Relaxed structures from a DFT study of one CO2 molecule in amorphous silicon oxycarbide with 9% C and no H (modelled as Si42C10O64)

They can include metastable forms, forms that only their symmetry keeps from distorting, and reference structures, such as a clean host or a free molecule. Many lattices were held, and may come from another functional. Learned potentials proposed many of the starting structures, and made any amorphous part.

A cell of the film with one added CO2 (11 C, 66 O and 42 Si atoms), relaxed in r2SCAN+rVV10:
119
Lattice="11.5211 0.0333 0.2848 0.0338 11.5168 0.5109 0.2905 0.5199 11.7174" pbc="T T T"
O 0.249 8.833 0.471
Si 11.062 0.725 0.598
Si 7.918 7.416 0.645
O 4.879 2.654 0.84
C 4.296 5.517 0.86
O 9.726 1.336 1.321
O 1.618 4.455 1.405
O 11.358 6.431 1.432
Si 0.411 3.327 1.494
O 6.965 4.508 1.499
O 2.72 1.248 1.59
Si 9.975 5.595 1.615
O 6.613 7.096 1.561
O 8.791 8.419 1.592
Si 5.881 5.706 1.864
O 10.466 4.093 1.951
Si 0.526 9.289 1.995
Si 3.992 2.143 2.092
Si 2.945 5.117 2.13
C 0.263 11.118 2.174
O 7.413 1.406 2.35
Si 1.491 0.651 2.52
O 1.983 8.839 2.522
Si 8.924 1.035 2.671
O 9.268 6.25 2.915
O 4.884 1.132 2.994
C 0.757 2.311 3.075
C 3.577 3.661 3.148
O 2.584 6.432 3.055
Si 9.206 7.883 3.095
O 5.541 5.607 3.444
Si 6.329 1.612 3.516
C 10.759 8.682 3.619
O 9.069 10.973 3.586
Si 2.464 7.911 3.765
Si 10.581 10.487 3.843
O 6.31 3.168 3.863
O 9.557 1.734 3.992
Si 2.095 3.189 4.091
Si 5.099 4.185 4.108
O 8.095 8.065 4.245
O 2.181 11.197 4.18
O 3.896 8.534 4.253
Si 10.901 2.358 4.623
O 1.402 4.547 4.682
O 6.803 0.828 4.811
O 10.436 3.848 5.096
O 2.566 2.184 5.29
Si 11.191 7.998 5.344
C 1.422 8.42 5.333
Si 1.355 10.336 5.312
O 11.302 10.825 5.272
O 11.011 6.381 5.406
O 5.896 7.715 5.639
O 5.055 4.297 5.719
Si 11.501 4.886 5.71
O 3.608 6.455 5.681
Si 4.329 7.937 5.7
Si 7.377 8.294 5.654
O 7.343 9.879 5.918
O 11.573 1.707 5.992
Si 1.564 1.351 6.258
O 4.966 10.896 6.417
Si 6.562 11.198 6.382
Si 4.168 5.256 6.636
O 10.34 8.583 6.635
O 8.065 7.564 6.92
C 1.93 11.055 6.881
O 0.26 4.553 6.997
O 2.947 4.399 7.201
Si 1.868 8.049 7.196
C 3.679 8.608 7.364
Si 3.709 10.543 7.385
O 1.85 1.762 7.807
O 5.011 6.036 7.778
O 1.642 6.557 7.811
Si 9.224 8.277 7.797
O 7.209 11.714 7.764
Si 1.571 4.925 7.873
O 7.819 3.647 8.21
O 0.877 8.948 8.185
C 6.718 3.289 8.362
Si 0.913 10.553 8.389
O 5.614 2.93 8.514
Si 4.642 7.443 8.521
O 8.693 9.64 8.514
O 3.97 11.546 8.689
Si 2.661 0.792 8.873
O 11.045 11.412 8.881
O 9.676 7.24 8.951
O 6.003 8.17 9.023
Si 7.832 10.929 9.031
O 1.564 4.188 9.297
O 10.455 2.41 9.516
Si 10.288 0.783 9.55
O 1.758 11.004 9.722
O 3.868 6.936 9.855
O 6.519 10.549 9.931
O 8.76 11.917 9.905
O 10.709 5.043 10.021
O 2.841 1.78 10.117
Si 10.261 6.582 10.307
Si 6.228 9.034 10.388
Si 2.195 3.257 10.472
Si 10.521 3.564 10.684
O 11.606 7.458 10.65
O 3.566 4.107 10.826
O 6.468 4.729 10.866
O 7.646 8.631 11.037
O 8.979 3.692 11.343
Si 3.978 7.383 11.418
O 4.954 8.723 11.365
C 0.579 2.946 11.534
O 10.919 11.9 11.521
Si 4.962 4.474 11.589
Si 7.931 4.889 11.718
Si 0.832 7.824 11.732
C 9.129 6.411 11.808
O 2.432 7.673 11.787

A cell of the film with one added CO2 (11 C, 66 O and 42 Si atoms), relaxed in r2SCAN+rVV10:
119
Lattice="11.5211 0.0333 0.2848 0.0338 11.5168 0.5109 0.2905 0.5199 11.7174" pbc="T T T"
O 0.247 8.831 0.466
Si 11.066 0.724 0.597
Si 7.918 7.413 0.645
O 4.885 2.655 0.843
C 4.295 5.514 0.858
O 9.727 1.334 1.317
O 1.622 4.449 1.399
O 11.363 6.429 1.429
Si 0.413 3.324 1.493
O 6.969 4.513 1.5
O 2.72 1.263 1.592
Si 9.979 5.595 1.612
O 6.606 7.103 1.56
O 8.783 8.421 1.595
O 4.48 10.275 1.657
O 10.47 4.093 1.95
Si 5.88 5.707 1.862
Si 0.523 9.287 1.991
Si 3.992 2.153 2.094
Si 2.946 5.115 2.127
C 0.268 11.118 2.171
O 7.413 1.41 2.351
C 5.33 10.154 2.447
Si 1.495 0.651 2.517
O 1.97 8.823 2.523
Si 8.925 1.036 2.669
O 9.271 6.25 2.909
O 4.884 1.143 3.001
C 0.758 2.311 3.076
C 3.577 3.664 3.15
O 2.58 6.425 3.055
Si 9.206 7.882 3.097
O 6.202 10.038 3.218
O 5.54 5.612 3.442
Si 6.336 1.615 3.526
C 10.758 8.684 3.617
O 9.076 10.978 3.588
Si 2.448 7.899 3.767
Si 10.585 10.488 3.84
O 6.312 3.174 3.859
O 9.555 1.743 3.987
Si 2.095 3.191 4.091
Si 5.1 4.189 4.107
O 3.881 8.533 4.246
O 2.192 11.191 4.173
O 8.12 8.042 4.27
Si 10.9 2.361 4.622
O 1.404 4.55 4.681
O 6.809 0.837 4.822
O 10.438 3.85 5.101
O 2.563 2.187 5.293
Si 11.182 8.001 5.346
C 1.415 8.418 5.334
Si 1.359 10.335 5.307
O 11.31 10.829 5.266
O 11.01 6.383 5.412
O 5.895 7.742 5.628
O 5.049 4.296 5.715
Si 11.504 4.889 5.711
O 3.611 6.461 5.674
Si 4.327 7.946 5.696
Si 7.383 8.303 5.66
O 7.375 9.883 5.942
O 11.568 1.707 5.992
Si 1.558 1.351 6.256
O 4.972 10.888 6.406
Si 6.571 11.196 6.384
Si 4.176 5.266 6.63
O 10.329 8.587 6.634
O 8.054 7.563 6.933
C 1.932 11.056 6.876
O 0.269 4.552 6.998
O 2.962 4.405 7.211
Si 1.866 8.05 7.193
C 3.674 8.614 7.359
Si 3.712 10.547 7.377
O 1.844 1.759 7.807
O 5.017 6.051 7.766
O 1.644 6.558 7.81
Si 9.216 8.28 7.802
O 7.195 11.707 7.777
Si 1.579 4.928 7.875
O 0.871 8.948 8.18
Si 0.913 10.552 8.383
Si 4.642 7.451 8.515
O 8.69 9.64 8.528
O 3.972 11.557 8.678
Si 2.657 0.786 8.87
O 9.679 7.239 8.95
O 11.049 11.418 8.876
O 5.998 8.189 9.011
Si 7.829 10.932 9.041
O 1.568 4.19 9.299
Si 10.29 0.784 9.549
O 10.449 2.413 9.514
O 1.762 10.995 9.717
O 3.868 6.934 9.846
O 8.767 11.911 9.913
O 10.709 5.042 10.018
O 6.523 10.554 9.955
O 2.845 1.779 10.109
Si 10.263 6.582 10.306
Si 6.23 9.033 10.386
Si 2.2 3.256 10.471
O 11.61 7.455 10.648
Si 10.524 3.564 10.687
O 3.582 4.097 10.813
O 6.471 4.73 10.868
O 7.648 8.617 11.031
O 8.984 3.693 11.345
Si 3.979 7.375 11.411
O 4.962 8.704 11.36
C 0.583 2.944 11.533
O 10.93 11.902 11.517
Si 4.971 4.474 11.588
Si 7.931 4.888 11.717
Si 0.835 7.823 11.729
C 9.132 6.41 11.808
O 2.434 7.67 11.782

A cell of the film with one added CO2 (11 C, 66 O and 42 Si atoms), relaxed in r2SCAN+rVV10:
119
Lattice="11.5211 0.0333 0.2848 0.0338 11.5168 0.5109 0.2905 0.5199 11.7174" pbc="T T T"
O 0.253 8.83 0.474
Si 11.061 0.726 0.606
Si 7.916 7.414 0.651
O 4.879 2.648 0.842
C 4.295 5.513 0.861
O 9.73 1.339 1.335
O 1.618 4.451 1.406
O 11.361 6.427 1.432
Si 0.409 3.326 1.499
O 6.967 4.505 1.503
O 2.714 1.245 1.588
Si 9.975 5.596 1.618
O 6.613 7.093 1.57
O 8.79 8.42 1.595
Si 5.88 5.701 1.868
O 10.466 4.095 1.962
Si 0.528 9.285 1.998
Si 3.989 2.135 2.09
Si 2.946 5.112 2.131
C 0.262 11.115 2.179
O 7.411 1.396 2.351
Si 1.49 0.648 2.523
O 1.984 8.836 2.525
Si 8.923 1.037 2.682
O 9.272 6.254 2.917
O 4.877 1.116 2.988
C 0.755 2.309 3.081
C 3.574 3.651 3.146
O 2.584 6.429 3.055
Si 9.206 7.885 3.098
O 5.525 5.601 3.443
Si 6.321 1.598 3.513
C 10.761 8.68 3.624
O 9.073 10.977 3.6
Si 2.465 7.906 3.767
Si 10.584 10.484 3.848
O 6.297 3.154 3.856
O 9.548 1.748 4.003
Si 2.097 3.185 4.093
Si 5.094 4.176 4.107
O 8.098 8.084 4.248
O 2.183 11.196 4.185
O 3.895 8.532 4.256
Si 10.902 2.355 4.631
O 1.415 4.551 4.681
O 6.799 0.82 4.809
O 10.45 3.847 5.116
O 2.559 2.187 5.303
C 1.422 8.417 5.338
Si 1.357 10.334 5.316
O 11.305 10.823 5.276
O 7.78 5.18 5.445
O 11.008 6.378 5.43
Si 11.19 7.997 5.352
O 5.896 7.725 5.644
O 5.024 4.272 5.717
Si 11.523 4.887 5.719
O 3.608 6.454 5.684
Si 4.328 7.939 5.703
Si 7.378 8.299 5.657
O 7.346 9.881 5.929
O 11.567 1.699 5.999
Si 1.558 1.348 6.266
O 4.964 10.897 6.424
Si 6.561 11.198 6.39
C 8.086 4.83 6.516
Si 4.172 5.258 6.636
O 10.339 8.589 6.64
O 8.065 7.581 6.935
C 1.929 11.053 6.887
O 0.28 4.546 7.004
O 2.966 4.404 7.238
Si 1.869 8.048 7.201
C 3.679 8.607 7.369
Si 3.707 10.542 7.392
O 8.403 4.478 7.585
O 1.84 1.757 7.817
O 5.033 6.043 7.762
O 1.642 6.557 7.82
Si 9.227 8.294 7.81
O 7.203 11.715 7.772
Si 1.579 4.927 7.892
O 0.872 8.945 8.187
Si 0.908 10.549 8.393
Si 4.652 7.441 8.52
O 8.695 9.653 8.527
O 3.965 11.55 8.695
Si 2.65 0.784 8.881
O 11.044 11.414 8.887
O 9.676 7.248 8.956
O 6.007 8.177 9.022
Si 7.828 10.94 9.042
O 1.561 4.189 9.314
O 10.454 2.413 9.516
Si 10.286 0.786 9.556
O 1.753 10.994 9.729
O 3.881 6.922 9.851
O 6.517 10.552 9.943
O 8.761 11.918 9.918
O 10.71 5.046 10.023
O 2.838 1.775 10.121
Si 10.257 6.583 10.31
Si 6.228 9.034 10.391
Si 2.196 3.254 10.484
Si 10.521 3.567 10.686
O 11.602 7.461 10.652
O 3.578 4.096 10.819
O 6.468 4.728 10.87
O 7.643 8.627 11.043
O 8.984 3.692 11.348
Si 3.98 7.375 11.415
O 4.951 8.717 11.364
C 0.579 2.945 11.542
O 10.919 11.905 11.527
Si 4.97 4.471 11.591
Si 7.928 4.885 11.718
Si 0.833 7.821 11.732
C 9.127 6.41 11.812
O 2.432 7.666 11.776

A cell of the film with one added CO2 (11 C, 66 O and 42 Si atoms), relaxed in r2SCAN+rVV10:
119
Lattice="11.5211 0.0333 0.2848 0.0338 11.5168 0.5109 0.2905 0.5199 11.7174" pbc="T T T"
O 0.248 8.834 0.473
Si 11.062 0.724 0.596
Si 7.92 7.407 0.647
O 4.879 2.651 0.841
C 4.299 5.514 0.863
O 9.725 1.336 1.315
O 1.626 4.452 1.404
O 11.362 6.431 1.436
Si 0.418 3.326 1.495
O 6.971 4.503 1.499
O 2.723 1.248 1.592
Si 9.979 5.593 1.614
O 6.617 7.091 1.568
O 8.791 8.415 1.592
O 10.473 4.091 1.949
Si 5.886 5.7 1.866
Si 0.525 9.29 1.997
Si 3.996 2.14 2.095
Si 2.951 5.116 2.133
C 0.262 11.12 2.173
O 7.411 1.41 2.353
Si 1.492 0.653 2.52
O 1.981 8.84 2.523
Si 8.924 1.042 2.667
O 9.274 6.246 2.916
O 4.886 1.132 3
C 0.761 2.313 3.077
O 2.587 6.433 3.054
Si 9.206 7.879 3.095
C 3.583 3.659 3.151
O 5.547 5.603 3.447
Si 6.332 1.609 3.525
C 10.756 8.686 3.62
O 9.068 10.981 3.586
Si 2.465 7.912 3.765
Si 10.578 10.49 3.841
O 6.315 3.165 3.876
O 9.557 1.749 3.983
Si 2.101 3.187 4.092
Si 5.103 4.183 4.114
O 8.096 8.052 4.248
O 2.181 11.197 4.179
O 3.895 8.536 4.253
Si 10.899 2.366 4.622
O 1.421 4.553 4.682
O 6.804 0.82 4.817
O 10.45 3.867 5.081
O 2.567 2.184 5.296
Si 11.188 8.006 5.345
C 1.42 8.424 5.332
Si 1.352 10.339 5.31
O 11.3 10.83 5.269
O 11.02 6.388 5.41
O 5.894 7.709 5.64
O 5.057 4.301 5.725
Si 11.52 4.896 5.702
O 3.604 6.458 5.68
Si 4.327 7.94 5.7
Si 7.375 8.288 5.655
O 7.335 9.873 5.904
O 11.57 1.717 5.991
Si 1.557 1.352 6.257
O 4.945 10.89 6.389
Si 6.545 11.184 6.377
Si 4.173 5.267 6.637
O 10.334 8.588 6.635
O 8.063 7.565 6.925
C 1.922 11.057 6.88
O 8.66 2.54 6.996
O 0.264 4.548 6.992
O 2.958 4.401 7.209
Si 1.864 8.049 7.193
C 3.672 8.611 7.363
Si 3.7 10.544 7.375
C 8.509 3.532 7.593
O 1.84 1.76 7.809
O 5.005 6.05 7.781
O 1.637 6.555 7.807
Si 9.222 8.28 7.803
O 7.147 11.667 7.783
Si 1.575 4.924 7.873
O 8.35 4.525 8.19
O 0.87 8.947 8.182
Si 0.907 10.551 8.385
Si 4.636 7.455 8.525
O 8.687 9.64 8.524
O 3.967 11.554 8.677
Si 2.653 0.786 8.868
O 11.045 11.42 8.876
O 9.691 7.248 8.953
O 5.988 8.2 9.023
Si 7.819 10.926 9.043
O 1.569 4.182 9.295
Si 10.283 0.79 9.542
O 10.442 2.424 9.512
O 1.756 10.997 9.719
O 3.865 6.945 9.86
O 8.758 11.925 9.894
O 10.732 5.048 10.037
O 6.53 10.555 9.983
O 2.847 1.777 10.109
Si 10.266 6.585 10.309
Si 6.225 9.035 10.403
Si 2.202 3.254 10.471
Si 10.53 3.57 10.696
O 11.611 7.463 10.654
O 3.58 4.1 10.813
O 6.468 4.726 10.869
O 7.644 8.602 11.033
O 8.987 3.692 11.345
Si 3.979 7.382 11.426
O 4.954 8.72 11.382
C 0.587 2.943 11.535
O 10.921 11.911 11.511
Si 4.97 4.473 11.591
Si 7.931 4.886 11.712
Si 0.835 7.825 11.737
C 9.134 6.407 11.809
O 2.433 7.673 11.797

A cell of the film with one added CO2 (11 C, 66 O and 42 Si atoms), relaxed in r2SCAN+rVV10:
119
Lattice="11.5211 0.0333 0.2848 0.0338 11.5168 0.5109 0.2905 0.5199 11.7174" pbc="T T T"
O 0.221 8.88 0.548
Si 11.042 0.772 0.679
Si 7.894 7.464 0.727
O 4.859 2.705 0.922
C 4.27 5.564 0.939
O 9.704 1.383 1.398
O 1.597 4.5 1.478
O 11.339 6.478 1.509
Si 0.39 3.374 1.573
O 6.943 4.563 1.582
O 6.581 7.153 1.64
O 2.694 1.313 1.672
Si 9.955 5.644 1.693
O 8.761 8.468 1.679
O 4.45 10.36 1.706
Si 5.854 5.757 1.942
O 10.446 4.141 2.03
Si 0.499 9.336 2.072
Si 3.967 2.202 2.173
Si 2.921 5.164 2.207
C 0.244 11.167 2.253
O 7.39 1.461 2.431
C 5.307 10.212 2.482
Si 1.471 0.7 2.598
O 1.947 8.874 2.604
Si 8.902 1.086 2.75
O 9.25 6.298 2.992
O 4.861 1.192 3.078
O 2.556 6.475 3.136
C 0.734 2.361 3.156
C 3.553 3.713 3.229
Si 9.183 7.93 3.179
O 6.186 10.069 3.242
O 5.514 5.662 3.522
Si 6.312 1.665 3.605
C 10.735 8.734 3.699
O 9.052 11.027 3.668
Si 2.425 7.949 3.848
O 6.287 3.224 3.94
Si 10.561 10.537 3.922
O 9.531 1.792 4.069
Si 2.072 3.239 4.171
Si 5.075 4.238 4.187
O 3.857 8.584 4.327
O 2.167 11.242 4.254
O 8.097 8.087 4.352
Si 10.877 2.411 4.702
O 1.381 4.598 4.763
O 6.783 0.885 4.9
O 10.414 3.9 5.179
O 11.285 10.877 5.348
O 2.542 2.235 5.372
Si 11.159 8.05 5.426
C 1.392 8.469 5.416
Si 1.336 10.385 5.388
O 10.989 6.432 5.49
O 5.87 7.79 5.707
Si 7.358 8.351 5.74
O 5.022 4.346 5.795
Si 11.481 4.937 5.791
O 3.585 6.512 5.754
Si 4.303 7.996 5.777
O 7.349 9.932 6.016
O 11.548 1.758 6.07
Si 1.538 1.401 6.336
O 4.951 10.938 6.492
Si 6.55 11.245 6.464
Si 4.149 5.316 6.71
O 10.305 8.632 6.715
O 8.027 7.613 7.015
C 1.909 11.106 6.957
O 0.243 4.602 7.079
O 2.935 4.456 7.292
Si 1.842 8.1 7.275
C 3.652 8.662 7.442
Si 3.689 10.595 7.46
O 4.992 6.098 7.846
O 1.821 1.809 7.887
O 1.618 6.608 7.891
Si 9.192 8.326 7.883
O 7.182 11.757 7.853
Si 1.552 4.978 7.956
O 0.846 8.998 8.261
Si 0.888 10.602 8.464
Si 4.619 7.497 8.596
O 8.67 9.687 8.609
O 3.947 11.605 8.762
Si 2.632 0.836 8.951
O 9.653 7.284 9.03
O 11.024 11.469 8.957
O 5.978 8.228 9.094
Si 7.807 10.979 9.121
O 1.542 4.239 9.38
O 8.707 0.436 9.49
Si 10.264 0.831 9.633
O 10.42 2.461 9.598
O 1.736 11.046 9.798
O 3.843 6.981 9.926
O 6.494 10.599 10.024
O 10.684 5.09 10.103
O 2.819 1.828 10.191
Si 10.237 6.631 10.388
Si 6.206 9.079 10.465
Si 2.175 3.306 10.552
O 11.583 7.506 10.728
Si 10.498 3.613 10.77
O 3.556 4.148 10.893
O 6.446 4.781 10.949
O 7.624 8.676 11.117
O 8.958 3.743 11.429
O 4.937 8.753 11.439
Si 3.953 7.425 11.49
C 0.559 2.993 11.615
O 10.907 11.95 11.599
Si 4.946 4.524 11.667
Si 7.905 4.938 11.799
Si 0.809 7.873 11.809
C 9.106 6.46 11.889
O 2.409 7.722 11.86

A cell of the film with one added CO2 (11 C, 66 O and 42 Si atoms), relaxed in r2SCAN+rVV10:
119
Lattice="11.5211 0.0333 0.2848 0.0338 11.5168 0.5109 0.2905 0.5199 11.7174" pbc="T T T"
Si 11.034 0.681 0.498
Si 7.886 7.376 0.543
O 4.846 2.628 0.753
C 4.256 5.482 0.763
O 9.691 1.289 1.211
O 1.587 4.413 1.297
O 11.323 6.39 1.333
Si 0.379 3.286 1.392
O 6.931 4.471 1.4
O 2.688 1.209 1.489
Si 9.94 5.554 1.515
O 6.578 7.059 1.456
O 8.759 8.379 1.491
O 10.434 4.052 1.85
Si 5.846 5.67 1.762
Si 0.493 9.247 1.897
Si 3.958 2.104 1.997
Si 2.909 5.077 2.033
C 0.232 11.077 2.077
O 7.378 1.363 2.248
Si 1.46 0.611 2.42
O 1.95 8.799 2.424
Si 8.889 0.991 2.563
O 9.232 6.209 2.815
O 4.848 1.091 2.897
C 0.725 2.272 2.974
C 3.54 3.621 3.05
O 2.546 6.391 2.957
Si 9.171 7.842 2.994
O 5.507 5.57 3.339
Si 6.295 1.569 3.417
C 10.725 8.641 3.518
O 9.036 10.931 3.483
Si 2.432 7.87 3.667
Si 10.548 10.446 3.744
O 6.275 3.127 3.758
O 9.525 1.692 3.883
Si 2.061 3.148 3.994
Si 5.065 4.147 4.003
O 8.057 8.027 4.143
O 2.15 11.157 4.081
O 3.863 8.492 4.157
Si 10.867 2.316 4.518
O 1.364 4.504 4.583
O 6.773 0.78 4.708
O 10.398 3.804 4.996
O 2.529 2.141 5.193
Si 11.159 7.954 5.24
C 1.389 8.379 5.232
Si 1.323 10.294 5.212
O 11.27 10.782 5.173
O 10.976 6.338 5.299
O 5.861 7.672 5.544
O 5.017 4.268 5.604
Si 11.463 4.843 5.608
O 3.567 6.416 5.588
Si 4.293 7.893 5.604
Si 7.342 8.248 5.555
O 7.311 9.832 5.829
O 11.536 1.664 5.888
Si 1.525 1.308 6.157
O 4.939 10.86 6.333
Si 6.536 11.157 6.288
Si 4.13 5.207 6.534
O 10.307 8.534 6.531
O 8.035 7.506 6.811
C 1.899 11.013 6.782
O 0.212 4.515 6.899
O 2.894 4.357 7.08
Si 1.833 8.005 7.093
C 3.644 8.567 7.269
Si 3.676 10.499 7.291
O 1.798 1.716 7.71
O 4.957 5.984 7.685
O 1.6 6.516 7.712
Si 9.193 8.219 7.691
O 7.189 11.672 7.67
Si 1.53 4.885 7.768
O 5.217 2.77 8.02
O 0.836 8.903 8.079
Si 0.875 10.507 8.283
Si 4.599 7.391 8.425
O 8.662 9.581 8.407
O 3.929 11.506 8.6
Si 2.607 0.744 8.772
O 9.645 7.182 8.846
O 11.014 11.377 8.771
C 5.748 2.297 8.949
O 5.97 8.097 8.928
Si 7.806 10.868 8.932
O 1.536 4.15 9.195
O 10.397 2.364 9.42
Si 10.257 0.732 9.453
O 1.715 10.953 9.623
O 3.816 6.897 9.759
O 6.478 10.483 9.804
O 8.742 11.829 9.822
O 6.26 1.835 9.889
O 10.677 4.996 9.925
O 2.81 1.738 10.009
Si 10.228 6.536 10.208
Si 6.194 8.975 10.282
Si 2.166 3.219 10.368
Si 10.483 3.518 10.59
O 11.571 7.417 10.551
O 3.556 4.052 10.706
O 6.429 4.71 10.768
O 7.617 8.589 10.934
O 8.941 3.654 11.243
Si 3.938 7.345 11.32
O 4.92 8.678 11.264
C 0.549 2.904 11.433
O 10.907 11.857 11.417
Si 4.932 4.445 11.498
Si 7.892 4.851 11.618
Si 0.795 7.785 11.634
C 9.096 6.37 11.708
O 2.394 7.638 11.694
O 0.501 9.313 12.09

A cell of the film with one added CO2 (11 C, 66 O and 42 Si atoms), relaxed in r2SCAN+rVV10:
119
Lattice="12.1767 0.158 0.2167 0.1586 11.6059 -0.4266 0.2166 -0.4225 12.1184" pbc="T T T"
Si 0.806 10.448 -0.284
Si 2.368 4.038 0.132
O 7.168 9.515 0.172
Si 4.467 6.005 0.281
C 4.892 7.829 0.523
C 3.711 2.783 0.561
Si 3.101 8.583 0.646
Si 11.925 4.819 0.838
Si 5.443 3.278 0.935
O 3.469 0.127 1.015
O 10.738 5.882 1.021
O 6.442 1.97 1.064
C 11.387 3.037 1.131
C 1.68 7.438 1.112
Si 9.441 2.856 1.228
O 0.523 10.085 1.27
C 8.327 4.485 1.396
Si 7.708 9.876 1.626
C 1.278 4.522 1.686
O 7.57 11.44 1.692
Si 3.147 1.52 1.785
O 3.793 5.737 1.832
O 3.151 9.623 1.892
Si 9.539 5.646 2.03
Si 0.561 8.637 1.987
O 9.257 9.652 2.012
O 1.585 1.728 2.196
O 11.285 8.119 2.234
Si 2.211 6.044 2.277
Si 5.738 7.733 2.298
Si 7.29 1.386 2.355
Si 0.52 2.951 2.396
O 8.932 7.067 2.43
O 8.778 2.035 2.493
O 5.691 3.869 2.463
O 6.391 6.291 2.57
O 6.901 8.838 2.558
Si 6.996 4.787 2.731
Si 9.811 8.372 2.792
O 5.253 10.822 2.997
O 3.952 1.535 3.19
Si 4.067 9.729 3.202
O 10.197 4.903 3.329
O 4.637 8.216 3.416
O 0.937 8.856 3.552
O 6.494 1.491 3.781
O 2.022 6.538 3.853
Si 5.089 0.737 4.02
O 12.19 3.07 4.159
O 7.71 4.546 4.178
O 9.789 8.447 4.402
O 3.164 10.306 4.379
Si 9.269 4.615 4.646
O 2.923 3.854 4.67
Si 1.128 7.691 4.661
C 3.846 4.497 4.994
O 9.819 3.236 5.295
O 4.764 5.139 5.322
O 11.896 7.139 5.267
O 9.52 5.938 5.542
Si 10.301 7.369 5.498
Si 3.474 11.4 5.536
O 4.697 0.575 5.599
Si 11.413 2.976 5.586
O 2.145 0.9 5.952
O 1.706 8.434 5.998
O 11.754 1.585 6.363
O 11.795 4.145 6.653
O 9.955 8.026 6.913
O 3.346 10.462 6.866
O 0.808 10.901 6.947
Si 0.877 0.877 6.966
Si 1.906 9.674 7.058
Si 11.146 4.538 8.099
O 1.339 1.831 8.2
O 9.594 4.022 8.249
O 11.296 6.143 8.206
Si 10.334 7.427 8.355
O 1.857 9.051 8.541
O 2.363 4.346 8.799
O 7.048 3.351 9.126
O 11.034 8.696 9.065
Si 1.331 3.118 9.223
O 4.961 4.924 9.174
O 9.033 6.889 9.163
O 3.361 6.969 9.222
Si 8.662 3.269 9.349
O 11.994 3.85 9.286
O 9.137 1.716 9.455
Si 3.435 5.347 9.547
Si 2.314 8.126 9.768
O 4.656 2.464 9.964
Si 5.707 3.724 9.983
O 9.879 10.941 10.079
O 6.879 7.845 10.225
O 1.144 7.167 10.395
Si 10.566 9.499 10.385
O 3.61 0.145 10.581
Si 8.418 7.404 10.564
Si 9.889 0.937 10.659
O 11.472 1.306 10.659
O 8.86 3.979 10.792
Si 3.557 1.729 10.926
C 1.812 2.464 10.914
O 5.298 9.811 10.993
O 9.492 8.515 11.092
C 2.662 9.206 11.277
O 11.884 9.714 11.26
Si 3.898 10.566 11.255
O 0.508 4.94 11.365
C 3.178 5.202 11.373
Si 6.112 8.512 11.495
Si 0.367 1.468 11.632
Si 1.572 6.16 11.602
O 8.238 6.279 11.721
C 6.059 4.261 11.8
Si 7.908 4.69 11.917
O 0.965 0.023 12.102
O 9.284 1.482 12.065

A cell of the film with one added CO2 (11 C, 66 O and 42 Si atoms), relaxed in r2SCAN+rVV10:
119
Lattice="12.1767 0.158 0.2167 0.1586 11.6059 -0.4266 0.2166 -0.4225 12.1184" pbc="T T T"
Si 0.805 10.433 -0.285
Si 2.369 4.027 0.123
O 7.171 9.506 0.166
Si 4.467 5.994 0.27
C 4.895 7.818 0.52
C 3.711 2.772 0.554
Si 3.101 8.569 0.641
Si 11.927 4.809 0.835
Si 5.443 3.268 0.924
O 3.47 0.118 1.018
O 10.743 5.875 1.018
O 6.438 1.956 1.052
C 11.384 3.028 1.127
C 1.683 7.421 1.108
Si 9.438 2.848 1.222
O 0.527 10.069 1.27
C 8.327 4.481 1.389
Si 7.711 9.87 1.62
C 1.283 4.507 1.68
O 7.573 11.434 1.687
Si 3.144 1.514 1.783
O 3.798 5.725 1.818
O 3.152 9.609 1.886
Si 9.539 5.641 2.021
Si 0.565 8.619 1.987
O 9.259 9.644 2.008
O 1.578 1.715 2.187
O 11.286 8.108 2.235
Si 7.285 1.378 2.348
Si 2.219 6.026 2.276
Si 5.739 7.728 2.295
Si 0.515 2.939 2.387
O 5.698 3.861 2.446
O 8.929 7.061 2.418
O 8.772 2.032 2.488
O 6.385 6.286 2.596
O 6.898 8.835 2.552
Si 6.996 4.78 2.721
Si 9.811 8.363 2.789
O 5.241 10.831 2.983
O 3.933 1.547 3.199
Si 4.065 9.729 3.195
O 10.191 4.895 3.322
O 4.641 8.216 3.418
O 0.949 8.83 3.55
O 6.487 1.488 3.771
O 2.012 6.503 3.849
Si 5.08 0.743 4.017
O 12.205 3.07 4.159
O 7.702 4.544 4.178
O 9.784 8.434 4.397
O 3.161 10.301 4.373
Si 9.268 4.606 4.64
Si 1.131 7.662 4.659
O 9.819 3.222 5.28
O 11.891 7.128 5.265
O 9.522 5.922 5.543
Si 10.296 7.359 5.495
Si 3.475 11.39 5.534
O 4.698 0.562 5.596
Si 11.412 2.965 5.58
O 4.618 5.945 5.878
C 5.588 6.596 5.91
O 6.56 7.246 5.936
O 2.148 0.893 5.953
O 1.711 8.413 5.993
O 11.754 1.571 6.351
O 11.791 4.13 6.65
O 9.953 8.018 6.91
O 3.347 10.444 6.859
O 0.808 10.884 6.934
Si 0.874 0.862 6.96
Si 1.905 9.656 7.048
Si 11.143 4.526 8.095
O 1.327 1.815 8.198
O 9.59 4.008 8.242
O 11.29 6.131 8.202
Si 10.329 7.417 8.349
O 1.856 9.041 8.535
O 2.357 4.332 8.797
O 7.047 3.339 9.12
O 11.032 8.683 9.062
Si 1.326 3.105 9.218
O 4.962 4.914 9.16
O 9.026 6.879 9.155
O 3.363 6.959 9.21
Si 8.661 3.256 9.344
O 11.988 3.839 9.283
O 9.136 1.702 9.451
Si 3.433 5.334 9.532
Si 2.316 8.115 9.761
O 4.653 2.453 9.956
Si 5.705 3.713 9.974
O 9.879 10.929 10.078
O 6.875 7.837 10.219
O 1.148 7.155 10.39
Si 10.566 9.486 10.383
O 3.609 0.133 10.579
Si 8.414 7.395 10.556
Si 9.887 0.924 10.657
O 11.471 1.294 10.656
O 8.861 3.968 10.786
Si 3.555 1.717 10.92
C 1.81 2.451 10.908
O 5.298 9.803 10.994
O 9.49 8.502 11.087
C 2.662 9.194 11.274
O 11.882 9.698 11.26
Si 3.897 10.557 11.256
O 0.511 4.928 11.361
C 3.181 5.191 11.361
Si 6.113 8.505 11.493
Si 0.367 1.454 11.628
Si 1.576 6.148 11.596
O 8.234 6.269 11.713
C 6.059 4.251 11.789
Si 7.906 4.68 11.907
O 0.961 0.009 12.099
O 9.282 1.473 12.061
